Relaxed structures from a DFT study of these cases:
- bis(ethylcyclopentadienyl)ruthenium adsorbed on a full inhibitor layer of butylphosphonic acid (bound by BuPO3H2 + OH* → PC4H10O3* + H2O; 4.7 per nm²) on amorphous Ta2O5 with 4.7 OH per nm²
- the reaction [C4H9O3P]H* + Ru(EtCp)2 → [C4H9O3P]Ru(EtCp)* + EtCpH (Ru(EtCp)2 = bis(ethylcyclopentadienyl)ruthenium) at a full inhibitor layer of butylphosphonic acid (bound by BuPO3H2 + OH* → PC4H10O3* + H2O; 4.7 per nm²) on amorphous Ta2O5 with 4.7 OH per nm²
- bis(ethylcyclopentadienyl)ruthenium adsorbed on a full inhibitor layer of butylphosphonic acid (bound by BuPO3H2 + OH* → PC4H10O3* + H2O; 4.7 per nm²), less one molecule per cell, on amorphous Ta2O5 with 4.7 OH per nm²
- the reaction [C4H9O3P]H* + Ru(EtCp)2 → [C4H9O3P]Ru(EtCp)* + EtCpH (Ru(EtCp)2 = bis(ethylcyclopentadienyl)ruthenium) at a full inhibitor layer of butylphosphonic acid (bound by BuPO3H2 + OH* → PC4H10O3* + H2O; 4.7 per nm²), less one molecule per cell, on amorphous Ta2O5 with 4.7 OH per nm²
- the reaction O-H* + Ru(EtCp)2 → O-Ru(EtCp)* + EtCpH (Ru(EtCp)2 = bis(ethylcyclopentadienyl)ruthenium) at a full inhibitor layer of butylphosphonic acid (bound by BuPO3H2 + OH* → PC4H10O3* + H2O; 4.7 per nm²), less one molecule per cell, on amorphous Ta2O5 with 4.7 OH per nm²

They can include metastable forms and reference structures, such as a clean host or a free molecule. Learned potentials proposed many of the starting structures, and made any amorphous part.

A slab (C38H84O78P6RuTa24), relaxed in r2SCAN+rVV10 with the first 49 atoms held:
231
Lattice="11.1278 0 0 -0.443 11.4116 0 0 0 37.5" pbc="T T F"
H 3.724 9.519 6
H 2.882 7.387 6.176
O 2.842 9.295 6.318
O 2.924 6.495 6.567
H 0.595 9.244 6.573
H 1.854 0.684 7.546
O 0.745 9.534 7.479
H 6.773 5.905 7.679
O 9.882 7.999 7.74
O 7.698 6.181 7.752
O 4.599 10.291 7.785
O 2.536 0.328 8.125
O 4.84 5.154 8.054
Ta 2.679 9.712 8.248
Ta 3.183 6.081 8.387
O 7.596 0.341 8.471
O 9.711 10.951 8.577
H 5.228 4.593 8.747
O 1.61 5.16 8.701
O 10.525 2.332 8.774
O 10.202 5.142 8.752
Ta 9.133 6.652 8.841
O 3.209 7.957 8.753
Ta 5.841 0.005 9.033
O 1.934 2.64 8.963
Ta 10.502 9.309 9.037
O 4.866 1.625 9.154
Ta 9.224 1.087 9.33
Ta 0.371 3.85 9.551
O 7.918 2.576 9.663
O 1.227 9.525 9.707
Ta 3.028 1.444 9.814
O 8.508 8.423 9.819
O 3.427 10.754 9.916
O -0.254 7.551 10.129
O 3.652 5.793 10.381
O 8.093 5.995 10.474
O 5.946 4.169 10.618
O 5.814 10.594 10.649
Ta 7.89 4.029 10.814
O 9.86 3.814 10.904
O 9.649 0.663 11.041
O 5.704 8.032 10.97
O 10.435 9.963 11.014
O 1.763 1.004 11.234
O 3.557 2.826 11.165
O 1.224 3.877 11.188
Ta 7.494 7.897 11.373
O 2.809 8.551 11.393
Ta 0.796 8.446 11.532
Ta 4.302 4.597 11.567
Ta 4.348 9.54 11.614
Ta -0.265 11.366 12.269
O 1.309 6.797 12.404
O -0.069 1.979 12.532
O 10.035 7.964 12.526
O 8.037 3.666 12.62
O 7.594 9.347 12.61
Ta 1.987 2.602 12.684
O 3.741 11.007 12.697
O 0.875 9.871 12.821
O 7.71 6.703 12.94
Ta 10.063 3.503 13
O 2.877 4.609 12.97
O 5.4 5.303 12.982
O 10.495 5.35 13.191
O 4.852 8.721 13.301
O 9.506 11.114 13.535
O 1.621 0.782 13.709
O 3.569 2.189 13.653
O 0.866 3.678 13.886
Ta 1.411 5.672 13.907
Ta 9.674 6.993 14.047
Ta 3.441 0.338 14.314
Ta 6.647 5.716 14.31
Ta 8.195 10.014 14.333
O 2.906 6.852 14.561
O 9.378 3.059 14.676
O 0.201 7.071 14.822
Ta 4.061 8.205 14.934
O 8.534 5.555 14.973
O 8.66 8.36 15.024
O 3.143 9.828 14.987
O 5.133 0.909 15.158
O 5.832 7.099 15.24
O 6.613 10.524 15.186
O 6.588 4.152 15.404
O 1.368 5.089 15.924
O 7.626 1.869 15.983
O 9.165 10.809 15.996
Ta 8.327 3.725 16.162
O 2.758 0.655 16.251
Ta 6.422 0.535 16.429
H 6.508 7.528 16.742
O 10.197 4.271 16.754
O 4.192 8.124 16.941
P 0.375 4.987 17.074
O 7.828 5.3 17.428
O 4.349 11.065 17.428
P 8.827 10.623 17.468
P 3.353 0.179 17.58
O -0.036 6.391 17.628
O 6.97 7.653 17.618
H 8.375 8.541 17.64
H 0.707 7.059 17.701
O 7.357 10.981 17.734
H 0.217 0.209 17.885
H 1.108 2.995 17.902
O 9.099 9.15 17.924
O 1.906 8.082 18.04
H 1.891 9.562 18.009
O 6.146 1.706 18.107
O 8.327 2.956 18.158
P 3.368 7.736 18.184
C 1.133 3.996 18.342
O 1.973 10.555 18.255
H 3.854 2.353 18.412
H 2.178 4.29 18.439
O 3.471 6.192 18.421
P 7.221 6.283 18.382
C 10.423 0.141 18.47
H 10.035 1.159 18.579
H 4.43 5.936 18.587
C 3.305 1.49 18.792
H 2.257 1.78 18.878
P 7.154 2.436 18.996
O 5.915 5.795 18.987
H 9.304 7.022 19.219
H 4.39 9.581 19.243
H 6.142 4.441 19.409
H 10.458 3.962 19.536
C 4.171 8.559 19.56
H -0.296 9.963 19.629
C 0.414 4.029 19.692
C 8.373 6.685 19.681
H 5.137 8.058 19.671
O 6.402 3.524 19.806
C 10.264 10.878 19.818
H 8.405 0.642 19.943
H 4.894 0.788 20.046
H 0.382 6.157 20.07
H 1.25 0.716 20.247
C 3.84 1.052 20.154
H 8.59 5.725 20.168
H 7.53 8.611 20.173
C 7.726 1.394 20.336
H 0.697 3.131 20.251
H 9.333 10.555 20.298
H 3.328 0.14 20.481
C 0.754 5.246 20.547
H 1.843 5.353 20.586
H 6.843 0.85 20.688
C 7.829 7.691 20.691
C 0.361 0.359 20.767
H 4.063 3.079 20.817
H 2.491 9.134 20.768
C 3.405 8.542 20.88
H 10.898 1.247 21.011
H 9.25 2.699 21.142
H 3.084 7.522 21.126
C 3.683 2.134 21.216
H 6.924 7.282 21.154
H 9.719 8.488 21.333
H 2.616 2.288 21.421
C 8.351 2.177 21.491
H 5.096 6.026 21.744
H 4.689 10.058 21.701
H 7.652 2.948 21.821
C 8.829 8.037 21.786
H 0.923 10.165 21.805
H 10.233 5.001 21.938
C 0.192 5.123 21.956
C 4.264 9.096 22.015
C 0.335 11.054 22.041
H 5.374 4.363 22.174
H 5.117 8.429 22.174
H 9.265 0.414 22.31
H 5.49 1.698 22.324
H 2.974 4.772 22.346
H 9.161 7.118 22.278
H 7.826 9.876 22.328
C 4.415 1.789 22.505
H 0.609 4.253 22.471
C 5.053 5.322 22.587
H 0.416 6.006 22.559
H 10.599 10.723 22.622
H 1.384 0.287 22.683
C 8.7 1.277 22.669
C 8.211 8.974 22.811
H 4.068 0.839 22.921
H 7.922 4.781 22.904
H 7.773 0.869 23.089
C 3.62 5.234 23.092
H 2.715 10.021 23.222
H 4.285 2.561 23.265
H 3.212 6.221 23.313
H 7.374 8.488 23.318
C 3.509 9.28 23.324
H 10.46 2.333 23.35
C 7.431 5.405 23.636
C 6.039 5.741 23.63
H 3.041 8.347 23.647
H 8.928 9.279 23.577
C 9.497 1.996 23.746
H 3.57 4.642 24.008
H 8.961 2.874 24.117
H 4.177 9.612 24.122
H 9.699 1.34 24.596
C 8.055 6.043 24.751
C 5.81 6.596 24.759
H 6.681 1.804 24.88
H 9.102 5.986 25.012
H 4.861 7.026 25.043
H 4.247 2.819 25.439
C 7.05 6.781 25.448
Ru 6.53 4.674 25.49
C 6.45 2.495 25.677
C 5.162 3.038 25.968
H 7.201 7.381 26.333
C 7.373 3.018 26.635
H 8.428 2.798 26.686
C 5.278 3.909 27.1
H 3.388 4.877 27.058
C 6.649 3.883 27.512
C 4.156 4.615 27.792
H 4.525 5.555 28.21
H 7.063 4.436 28.343
H 3.15 2.822 28.497
C 3.543 3.757 28.902
H 2.727 4.282 29.4
H 4.294 3.503 29.652

A slab (C38H84O78P6RuTa24), relaxed in r2SCAN+rVV10 with the first 49 atoms held:
231
Lattice="11.1278 0 0 -0.443 11.4116 0 0 0 37.5" pbc="T T F"
H 3.724 9.519 6
H 2.882 7.387 6.176
O 2.842 9.295 6.318
O 2.924 6.495 6.567
H 0.595 9.244 6.573
H 1.854 0.684 7.546
O 0.745 9.534 7.479
H 6.773 5.905 7.679
O 9.882 7.999 7.74
O 7.698 6.181 7.752
O 4.599 10.291 7.785
O 2.536 0.328 8.125
O 4.84 5.154 8.054
Ta 2.679 9.712 8.248
Ta 3.183 6.081 8.387
O 7.596 0.341 8.471
O 9.711 10.951 8.577
H 5.228 4.593 8.747
O 1.61 5.16 8.701
O 10.525 2.332 8.774
O 10.202 5.142 8.752
Ta 9.133 6.652 8.841
O 3.209 7.957 8.753
Ta 5.841 0.005 9.033
O 1.934 2.64 8.963
Ta 10.502 9.309 9.037
O 4.866 1.625 9.154
Ta 9.224 1.087 9.33
Ta 0.371 3.85 9.551
O 7.918 2.576 9.663
O 1.227 9.525 9.707
Ta 3.028 1.444 9.814
O 8.508 8.423 9.819
O 3.427 10.754 9.916
O -0.254 7.551 10.129
O 3.652 5.793 10.381
O 8.093 5.995 10.474
O 5.946 4.169 10.618
O 5.814 10.594 10.649
Ta 7.89 4.029 10.814
O 9.86 3.814 10.904
O 9.649 0.663 11.041
O 5.704 8.032 10.97
O 10.435 9.963 11.014
O 1.763 1.004 11.234
O 3.557 2.826 11.165
O 1.224 3.877 11.188
Ta 7.494 7.897 11.373
O 2.809 8.551 11.393
Ta 0.796 8.446 11.533
Ta 4.302 4.597 11.568
Ta 4.347 9.542 11.612
Ta -0.265 11.366 12.269
O 1.308 6.799 12.409
O -0.07 1.979 12.528
O 10.038 7.964 12.53
O 8.036 3.67 12.621
O 7.598 9.348 12.608
Ta 1.987 2.602 12.683
O 3.741 11.011 12.692
O 0.877 9.873 12.819
O 7.71 6.702 12.941
Ta 10.062 3.502 12.999
O 2.874 4.611 12.969
O 5.402 5.296 12.981
O 10.495 5.35 13.192
O 4.858 8.726 13.3
O 9.507 11.116 13.539
O 1.621 0.784 13.709
O 3.571 2.191 13.651
O 0.864 3.677 13.885
Ta 1.409 5.671 13.911
Ta 9.673 6.991 14.049
Ta 3.442 0.341 14.311
Ta 6.649 5.709 14.312
Ta 8.197 10.012 14.331
O 2.905 6.855 14.565
O 9.371 3.048 14.669
O 0.198 7.067 14.83
Ta 4.058 8.211 14.926
O 8.533 5.552 14.981
O 8.652 8.355 15.021
O 3.132 9.83 14.976
O 5.133 0.904 15.161
O 5.824 7.089 15.237
O 6.614 10.523 15.182
O 6.59 4.15 15.415
O 1.371 5.08 15.922
O 7.622 1.86 15.988
O 9.167 10.794 16.004
O 2.764 0.664 16.249
Ta 8.33 3.712 16.164
Ta 6.421 0.524 16.433
O 10.205 4.243 16.74
H 6.481 7.498 16.733
O 4.211 8.172 16.933
P 0.38 4.956 17.072
O 4.35 11.059 17.43
O 7.85 5.275 17.453
P 8.816 10.586 17.47
P 3.355 0.174 17.575
O -0.035 6.348 17.65
O 6.945 7.618 17.61
H 8.333 8.503 17.617
H 0.697 7.035 17.68
O 7.349 10.956 17.731
H 0.206 0.157 17.911
H 1.058 2.938 17.897
O 1.886 8.065 17.936
O 9.066 9.102 17.903
H 1.881 9.558 17.95
O 6.159 1.695 18.123
P 3.342 7.707 18.119
O 8.354 2.92 18.155
O 1.968 10.541 18.229
C 1.138 3.941 18.325
O 3.448 6.155 18.272
H 3.859 2.339 18.421
H 2.196 4.194 18.388
P 7.182 6.248 18.378
C 10.416 0.071 18.5
H 4.4 5.894 18.476
H 10.032 1.084 18.649
C 3.31 1.476 18.799
H 2.263 1.766 18.891
O 5.862 5.743 18.932
P 7.185 2.412 19.003
H 9.233 6.996 19.299
H 6.136 4.389 19.407
H 3.98 9.545 19.441
H 10.5 4.098 19.568
H 5.108 8.216 19.593
C 4.045 8.465 19.582
H -0.37 9.807 19.582
C 0.46 4.028 19.694
C 8.279 6.667 19.723
O 6.46 3.512 19.828
C 10.268 10.756 19.817
H 8.247 0.493 19.946
H 0.78 6.132 20.012
H 4.904 0.787 20.065
H 7.482 8.622 20.135
H 1.355 0.458 20.19
C 3.844 1.028 20.159
H 0.643 3.094 20.238
H 8.472 5.714 20.232
C 7.753 1.375 20.347
H 9.336 10.491 20.331
H 3.345 0.101 20.46
C 0.969 5.192 20.537
H 2.057 5.109 20.629
C 0.476 0.144 20.749
C 7.692 7.696 20.685
H 6.839 1.024 20.838
H 2.272 8.124 20.769
H 9.562 2.427 20.878
C 3.359 8.03 20.877
H 4.137 3.008 20.951
H -0.032 1.057 21.068
H 3.557 6.968 21.06
H 6.73 7.333 21.064
C 3.636 2.08 21.242
H 2.566 2.311 21.318
C 8.625 2.126 21.354
H 9.578 8.357 21.468
H 8.124 3.051 21.65
H 1.03 9.865 21.646
C 0.338 5.232 21.921
H 10.374 5.266 21.859
C 8.612 8.017 21.856
H 3.627 9.908 21.891
C 0.469 10.748 21.961
H 7.155 5.078 22.122
C 3.82 8.846 22.079
H 4.909 8.758 22.177
H 7.613 9.915 22.168
H 9.369 0.345 22.301
H 8.805 7.106 22.435
H 0.604 4.345 22.503
H 0.668 6.11 22.482
H -0.39 10.401 22.542
C 8.918 1.294 22.597
H 5.228 1.414 22.554
C 4.155 1.62 22.597
H 1.107 11.33 22.629
C 7.996 9.078 22.758
H 3.658 0.702 22.923
C 6.594 4.987 23.04
H 7.971 1.029 23.084
H 10.815 2.185 23.139
H 5.665 7.01 23.27
H 2.06 8.599 23.321
H 7.165 8.663 23.335
H 4.001 2.382 23.361
C 3.136 8.419 23.371
H 8.716 9.485 23.472
C 9.83 2.014 23.58
C 5.799 6.006 23.643
H 3.281 7.352 23.557
H 6.965 2.869 23.653
C 6.482 3.813 23.844
H 9.414 2.986 23.859
H 3.525 8.967 24.233
H 10.208 5.613 24.375
H 9.971 1.429 24.492
C 5.196 5.458 24.817
C 5.616 4.094 24.95
H 8.899 7.89 24.962
Ru 7.354 5.401 25.056
C 9.512 5.753 25.188
H 6.192 1.343 25.317
H 4.53 5.978 25.493
C 8.819 6.961 25.504
H 4.177 2.741 25.725
H 5.951 8.332 25.672
C 5.165 3.13 26.003
H 7.315 9.406 25.98
C 9.13 4.767 26.149
C 6.119 1.961 26.215
H 9.486 3.748 26.188
H 7.122 2.321 26.456
C 6.544 8.801 26.46
C 8 6.734 26.657
H 5.022 3.675 26.941
H 5.777 1.32 27.028
H 5.899 9.475 27.026
C 8.202 5.371 27.052
C 7.152 7.74 27.371
H 7.727 4.887 27.893
H 6.358 7.208 27.903
H 7.76 8.23 28.141

A slab (C38H84O78P6RuTa24), relaxed in r2SCAN+rVV10 with the first 49 atoms held:
231
Lattice="11.1278 0 0 -0.443 11.4116 0 0 0 37.5" pbc="T T F"
H 3.724 9.519 6
H 2.882 7.387 6.176
O 2.842 9.295 6.318
O 2.924 6.495 6.567
H 0.595 9.244 6.573
H 1.854 0.684 7.546
O 0.745 9.534 7.479
H 6.773 5.905 7.679
O 9.882 7.999 7.74
O 7.698 6.181 7.752
O 4.599 10.291 7.785
O 2.536 0.328 8.125
O 4.84 5.154 8.054
Ta 2.679 9.712 8.248
Ta 3.183 6.081 8.387
O 7.596 0.341 8.471
O 9.711 10.951 8.577
H 5.228 4.593 8.747
O 1.61 5.16 8.701
O 10.525 2.332 8.774
O 10.202 5.142 8.752
Ta 9.133 6.652 8.841
O 3.209 7.957 8.753
Ta 5.841 0.005 9.033
O 1.934 2.64 8.963
Ta 10.502 9.309 9.037
O 4.866 1.625 9.154
Ta 9.224 1.087 9.33
Ta 0.371 3.85 9.551
O 7.918 2.576 9.663
O 1.227 9.525 9.707
Ta 3.028 1.444 9.814
O 8.508 8.423 9.819
O 3.427 10.754 9.916
O -0.254 7.551 10.129
O 3.652 5.793 10.381
O 8.093 5.995 10.474
O 5.946 4.169 10.618
O 5.814 10.594 10.649
Ta 7.89 4.029 10.814
O 9.86 3.814 10.904
O 9.649 0.663 11.041
O 5.704 8.032 10.97
O 10.435 9.963 11.014
O 1.763 1.004 11.234
O 3.557 2.826 11.165
O 1.224 3.877 11.188
Ta 7.494 7.897 11.373
O 2.809 8.551 11.393
Ta 0.795 8.447 11.531
Ta 4.302 4.598 11.567
Ta 4.348 9.538 11.614
Ta -0.265 11.366 12.27
O 1.308 6.797 12.402
O -0.07 1.979 12.532
O 10.033 7.965 12.526
O 8.039 3.663 12.62
O 7.594 9.347 12.611
Ta 1.987 2.603 12.683
O 3.741 11.005 12.696
O 0.874 9.871 12.821
O 7.711 6.702 12.939
Ta 10.063 3.503 12.999
O 2.877 4.608 12.971
O 5.399 5.309 12.979
O 10.493 5.351 13.19
O 4.85 8.717 13.301
O 9.506 11.114 13.537
O 1.619 0.782 13.708
O 3.568 2.188 13.653
O 0.866 3.679 13.885
Ta 1.409 5.673 13.907
Ta 9.672 6.994 14.047
Ta 3.439 0.335 14.312
Ta 6.647 5.717 14.31
Ta 8.195 10.013 14.333
O 2.906 6.85 14.56
O 9.383 3.061 14.68
O 0.2 7.073 14.821
Ta 4.061 8.202 14.936
O 8.532 5.558 14.977
O 8.657 8.358 15.023
O 3.146 9.827 14.989
O 5.129 0.911 15.156
O 5.829 7.096 15.245
O 6.612 10.525 15.184
O 6.59 4.142 15.386
O 1.36 5.091 15.922
O 7.628 1.866 15.98
O 9.163 10.802 16.002
O 2.754 0.653 16.246
Ta 8.323 3.722 16.159
Ta 6.419 0.535 16.425
O 10.186 4.288 16.762
H 6.498 7.517 16.761
O 4.182 8.113 16.945
P 0.372 4.99 17.077
O 7.787 5.284 17.424
O 4.346 11.067 17.426
P 8.819 10.616 17.472
P 3.348 0.178 17.575
O -0.024 6.393 17.644
O 6.957 7.642 17.638
H 0.725 7.055 17.729
H 8.346 8.537 17.653
O 7.35 10.982 17.733
H 0.213 0.189 17.895
H 1.138 2.995 17.857
O 9.078 9.141 17.928
H 1.897 9.556 18.022
O 6.14 1.716 18.097
O 1.915 8.076 18.08
O 8.331 2.946 18.159
P 3.381 7.734 18.205
O 1.969 10.553 18.249
C 1.139 3.984 18.325
H 3.836 2.357 18.402
H 2.178 4.296 18.434
P 7.217 6.27 18.397
C 10.421 0.122 18.481
O 3.487 6.193 18.457
H 10.04 1.142 18.598
H 4.447 5.939 18.633
C 3.294 1.491 18.784
H 2.244 1.771 18.872
P 7.157 2.425 18.994
O 5.923 5.793 19.035
H 9.317 7.012 19.192
H 4.393 9.6 19.23
H 6.154 4.428 19.439
H 10.463 3.869 19.513
H 5.181 8.096 19.646
C 4.202 8.575 19.557
H -0.3 9.932 19.626
C 0.417 3.964 19.673
C 8.402 6.657 19.671
O 6.42 3.51 19.822
C 10.263 10.847 19.824
H 8.39 0.608 19.921
H 4.889 0.795 20.033
C 3.835 1.055 20.144
H 8.64 5.689 20.13
H 0.305 6.077 20.119
H 0.725 3.061 20.209
H 7.58 8.573 20.237
H 1.253 0.677 20.26
C 7.715 1.357 20.321
H 9.331 10.522 20.302
H 3.326 0.142 20.473
C 0.722 5.167 20.56
H 1.807 5.318 20.586
H 6.825 0.812 20.655
C 7.878 7.634 20.72
C 0.363 0.318 20.779
H 4.077 3.077 20.823
H 2.531 9.103 20.801
C 3.471 8.551 20.896
H 10.903 1.206 21.03
C 3.679 2.133 21.209
H 9.243 2.629 21.168
H 6.976 7.217 21.181
H 3.2 7.523 21.168
H 2.613 2.3 21.405
H 9.784 8.393 21.365
C 8.335 2.111 21.497
H 4.68 10.15 21.669
H 7.641 2.884 21.837
H 5.114 6.104 21.845
C 8.897 7.931 21.812
H 0.926 10.117 21.808
H 10.234 4.818 21.969
C 0.189 4.976 21.973
C 4.334 9.163 21.998
C 0.337 11.004 22.048
H 5.238 8.555 22.122
H 5.387 4.417 22.184
H 9.23 0.326 22.283
H 5.467 1.647 22.328
H 9.228 6.991 22.261
H 0.643 4.1 22.447
H 2.981 4.877 22.351
H 7.925 9.758 22.449
C 4.392 1.763 22.501
C 5.07 5.355 22.648
H 0.396 5.842 22.606
H 10.6 10.67 22.626
H 1.385 0.234 22.695
C 8.662 1.18 22.657
H 4.018 0.818 22.904
C 8.303 8.83 22.886
H 7.909 4.697 22.967
H 7.727 0.766 23.053
C 3.636 5.238 23.144
H 4.271 2.531 23.264
C 3.619 9.295 23.334
H 2.755 9.958 23.257
H 10.414 2.216 23.39
H 7.468 8.334 23.383
H 3.245 6.2 23.479
C 7.441 5.326 23.711
C 6.062 5.713 23.709
H 3.254 8.326 23.684
H 9.036 9.091 23.653
C 9.446 1.87 23.763
H 3.575 4.548 23.987
H 8.905 2.739 24.148
H 4.283 9.696 24.102
H 9.635 1.192 24.598
H 6.534 1.76 24.812
C 8.086 5.915 24.841
C 5.862 6.552 24.855
H 9.127 5.808 25.108
H 4.933 7.022 25.142
H 4.159 2.828 25.492
Ru 6.515 4.59 25.543
C 6.353 2.42 25.647
C 7.106 6.676 25.552
C 5.095 2.995 26.003
H 3.352 5.653 26.311
H 7.275 7.246 26.453
H 8.372 2.613 26.601
C 7.324 2.869 26.595
H 2.508 4.144 26.655
C 3.026 4.99 27.113
C 5.276 3.81 27.168
C 6.66 3.724 27.527
H 2.303 5.522 27.732
C 4.217 4.53 27.944
H 7.12 4.231 28.363
H 4.674 5.387 28.446
H 3.864 3.864 28.742

A slab (C24H66O78P6Ta24), relaxed in r2SCAN+rVV10 with the first 49 atoms held:
198
Lattice="11.1278 0 0 -0.443 11.4116 0 0 0 32.5" pbc="T T F"
H 3.724 9.519 6
H 2.882 7.387 6.176
O 2.842 9.295 6.318
O 2.924 6.495 6.567
H 0.595 9.244 6.573
H 1.854 0.684 7.546
O 0.745 9.534 7.479
H 6.773 5.905 7.679
O 9.882 7.999 7.74
O 7.698 6.181 7.752
O 4.599 10.291 7.785
O 2.536 0.328 8.125
O 4.84 5.154 8.054
Ta 2.679 9.712 8.248
Ta 3.183 6.081 8.387
O 7.596 0.341 8.471
O 9.711 10.951 8.577
H 5.228 4.593 8.747
O 1.61 5.16 8.701
O 10.525 2.332 8.774
O 10.202 5.142 8.752
Ta 9.133 6.652 8.841
O 3.209 7.957 8.753
Ta 5.841 0.005 9.033
O 1.934 2.64 8.963
Ta 10.502 9.309 9.037
O 4.866 1.625 9.154
Ta 9.224 1.087 9.33
Ta 0.371 3.85 9.551
O 7.918 2.576 9.663
O 1.227 9.525 9.707
Ta 3.028 1.444 9.814
O 8.508 8.423 9.819
O 3.427 10.754 9.916
O -0.254 7.551 10.129
O 3.652 5.793 10.381
O 8.093 5.995 10.474
O 5.946 4.169 10.618
O 5.814 10.594 10.649
Ta 7.89 4.029 10.814
O 9.86 3.814 10.904
O 9.649 0.663 11.041
O 5.704 8.032 10.97
O 10.435 9.963 11.014
O 1.763 1.004 11.234
O 3.557 2.826 11.165
O 1.224 3.877 11.188
Ta 7.494 7.897 11.373
O 2.809 8.551 11.393
Ta 0.795 8.446 11.533
Ta 4.302 4.598 11.567
Ta 4.347 9.542 11.612
Ta -0.265 11.366 12.271
O 1.31 6.799 12.408
O -0.069 1.978 12.53
O 10.037 7.964 12.529
O 8.037 3.666 12.62
O 7.597 9.347 12.611
Ta 1.988 2.602 12.684
O 3.744 11.008 12.695
O 0.875 9.872 12.82
O 7.711 6.702 12.939
Ta 10.063 3.502 12.999
O 2.878 4.608 12.973
O 5.398 5.311 12.976
O 10.494 5.349 13.192
O 4.857 8.723 13.299
O 9.508 11.114 13.541
O 1.621 0.783 13.709
O 3.57 2.188 13.654
O 0.866 3.677 13.884
Ta 1.411 5.672 13.909
Ta 9.672 6.991 14.048
Ta 3.44 0.336 14.314
Ta 6.647 5.712 14.308
Ta 8.196 10.012 14.335
O 2.906 6.848 14.573
O 9.378 3.053 14.675
O 0.198 7.071 14.825
Ta 4.061 8.207 14.926
O 8.53 5.556 14.979
O 8.653 8.355 15.023
O 3.136 9.826 14.974
O 5.129 0.901 15.167
O 5.823 7.086 15.245
O 6.614 10.522 15.188
O 6.587 4.135 15.379
O 1.353 5.084 15.918
O 7.623 1.858 15.985
O 9.167 10.791 16.009
Ta 8.32 3.713 16.157
O 2.756 0.64 16.251
Ta 6.42 0.525 16.437
O 10.177 4.28 16.752
H 6.482 7.511 16.754
O 4.221 8.188 16.935
P 0.366 4.973 17.072
O 7.776 5.266 17.428
O 4.351 11.066 17.445
P 8.818 10.591 17.476
P 3.354 0.177 17.584
O 6.942 7.627 17.632
H 8.331 8.511 17.643
O -0.023 6.367 17.661
H 0.718 7.046 17.693
O 7.351 10.964 17.737
H 1.072 2.95 17.836
H 0.208 0.167 17.909
O 1.901 8.071 17.948
O 9.066 9.11 17.92
H 1.89 9.568 17.98
O 6.158 1.706 18.116
P 3.358 7.714 18.12
O 8.352 2.931 18.157
C 1.125 3.938 18.303
O 3.463 6.16 18.264
O 1.977 10.549 18.26
H 3.822 2.369 18.355
H 2.177 4.21 18.386
P 7.176 6.248 18.388
C 10.421 0.079 18.501
H 4.411 5.902 18.49
H 10.036 1.093 18.648
C 3.292 1.51 18.77
H 2.239 1.783 18.846
P 7.182 2.418 19.002
O 5.865 5.768 18.987
H 9.265 6.968 19.235
H 6.139 4.399 19.427
H 10.471 3.974 19.53
H 3.962 9.537 19.488
H 5.127 8.229 19.596
C 4.058 8.454 19.594
H -0.314 9.844 19.589
C 0.432 3.955 19.666
C 8.333 6.623 19.692
O 6.452 3.511 19.831
C 10.283 10.771 19.822
H 8.323 0.541 19.935
H 4.896 0.918 20.064
H 0.564 6.059 20.113
H 1.298 0.582 20.21
C 3.834 1.149 20.151
H 0.656 3.014 20.18
H 8.547 5.65 20.152
C 7.74 1.364 20.34
H 7.589 8.568 20.258
H 9.357 10.466 20.324
H 3.348 0.239 20.518
C 0.877 5.11 20.558
H 1.971 5.133 20.583
H 6.827 0.918 20.749
H 3.993 3.214 20.728
C 7.803 7.604 20.735
C 0.444 0.198 20.766
H 2.29 8.033 20.762
C 3.379 7.953 20.869
H 3.594 6.887 20.999
H 11.003 1.07 21.1
H 9.433 2.503 21.051
H 6.853 7.231 21.133
C 3.62 2.277 21.155
H 2.544 2.414 21.315
C 8.491 2.11 21.445
H 9.718 8.229 21.487
H 1.108 9.973 21.638
H 7.905 2.976 21.765
C 8.783 7.815 21.882
H 10.372 4.899 21.975
C 0.335 4.983 21.973
H 3.617 9.783 21.975
C 0.496 10.818 21.966
C 3.818 8.714 22.114
H 4.904 8.624 22.233
H 9.26 0.298 22.312
H 9.04 6.845 22.32
H 5.395 1.962 22.352
C 4.311 2.013 22.485
H 0.729 4.089 22.464
H 7.892 9.682 22.53
H 1.548 0.023 22.632
C 8.764 1.213 22.647
H 0.603 5.845 22.588
H -0.334 10.415 22.554
H 3.984 1.065 22.92
C 8.212 8.729 22.957
H 7.808 0.898 23.081
H 4.105 2.804 23.209
H 10.602 2.151 23.301
H 2.027 8.311 23.266
C 3.112 8.214 23.367
H 7.336 8.274 23.428
H 3.331 7.158 23.545
C 9.62 1.894 23.704
H 8.941 8.94 23.741
H 9.155 2.821 24.051
H 3.413 8.773 24.255
H 9.774 1.25 24.571
